Relaxed crystal structures

Mn2FeCl6 (Pnnm), relaxed in HSE06+D3:
{"group": "Pnnm", "cell": {"a": 5.985, "b": 5.682, "c": 11.141}, "sites": [["Fe", "2a", 0, 0, 0], ["Mn", "4e", 0, 0, 0.3322], ["Cl", "4g", 0.3287, 0.2632, 0], ["Cl", "8h", 0.3343, 0.2687, 0.3359]]}

FeCr2Cl6 (Pnnm), relaxed in r2SCAN+U+rVV10:
{"group": "Pnnm", "cell": {"a": 6.376, "b": 5.83, "c": 10.52}, "sites": [["Fe", "2a", 0, 0, 0], ["Cr", "4e", 0, 0, 0.3322], ["Cl", "4g", 0.3493, 0.2681, 0], ["Cl", "8h", 0.3532, 0.2674, 0.3324]]}
